Relaxed crystal structures

NaAsS2 (P21/c), relaxed in r2SCANh:
{"group": "P2_1/c", "cell": {"a": 5.858, "b": 11.523, "c": 5.598, "beta": 90.68}, "sites": [["Na", "4e", -0.0014, 0.1244, 0.2623], ["As", "4e", 0.4427, 0.1446, 0.75], ["S", "4e", 0.074, 0.1261, 0.7639], ["S", "4e", 0.494, 0.6616, 0.1587]]}

TlPbCuAs2S5 (P-1), relaxed in r2SCAN:
{"group": "P-1", "cell": {"a": 7.888, "b": 8.117, "c": 9.154, "alpha": 66.7, "beta": 74.02, "gamma": 64.84}, "sites": [["Tl", "2i", 0.2074, 0.3421, 0.3784], ["Pb", "2i", 0.2489, 0.0442, 0.912], ["Cu", "2i", 0.3808, 0.7834, 0.3792], ["As", "2i", 0.0547, 0.8676, 0.6874], ["As", "2i", 0.4106, 0.4527, 0.86], ["S", "2i", 0.1393, 0.686, 0.9403], ["S", "2i", 0.1347, 0.856, 0.258], ["S", "2i", 0.3211, 0.3988, 0.6771], ["S", "2i", 0.3269, 0.9175, 0.5707], ["S", "2i", 0.3745, 0.205, 0.0804]]}

NaLiAs2S4 (P1), relaxed in r2SCAN:
{"group": "P1", "cell": {"a": 5.518, "b": 5.614, "c": 6.622, "alpha": 67.3, "beta": 68.72, "gamma": 89.86}, "sites": [["Na", "1a", 0, 0, 0], ["Li", "1a", 0.4974, 0.4655, 0.0141], ["As", "1a", 0.3224, 0.7452, 0.4405], ["As", "1a", 0.8239, 0.3158, 0.4349], ["S", "1a", 0.2178, 0.3167, 0.4934], ["S", "1a", 0.4765, 0.9544, 0.054], ["S", "1a", 0.6975, 0.6693, 0.5307], ["S", "1a", 0.9657, 0.4796, 0.0481]]}

TlAgPbAs2S5 (P-1), relaxed in r2SCAN:
{"group": "P-1", "cell": {"a": 7.947, "b": 8.156, "c": 9.259, "alpha": 65.33, "beta": 75.12, "gamma": 66.2}, "sites": [["Tl", "2i", 0.2021, 0.3521, 0.3625], ["Ag", "2i", 0.3884, 0.7464, 0.4108], ["Pb", "2i", 0.2531, 0.0388, 0.9072], ["As", "2i", 0.0482, 0.8839, 0.6932], ["As", "2i", 0.3935, 0.4631, 0.8602], ["S", "2i", 0.1241, 0.852, 0.2472], ["S", "2i", 0.1351, 0.6805, 0.9459], ["S", "2i", 0.2862, 0.4256, 0.6777], ["S", "2i", 0.3156, 0.9393, 0.588], ["S", "2i", 0.373, 0.204, 0.0772]]}

AgAsS2 (R-3), relaxed in r2SCAN:
{"group": "R-3", "cell": {"a": 13.927, "c": 9.462}, "sites": [["Ag", "18f", -0.0015, 0.4143, 0.1807], ["As", "18f", 0.0443, 0.88, 0.7999], ["S", "18f", 0.0245, 0.5839, 0.3289], ["S", "18f", 0.0424, 0.8811, 0.3159]]}

NaAsS2 (R-3), relaxed in r2SCAN:
{"group": "R-3", "cell": {"a": 13.993, "c": 10.424}, "sites": [["Na", "18f", 0.0255, 0.4317, 0.1794], ["As", "18f", 0.0475, 0.8804, 0.7999], ["S", "18f", 0.0215, 0.5835, 0.351], ["S", "18f", 0.045, 0.8818, 0.3032]]}
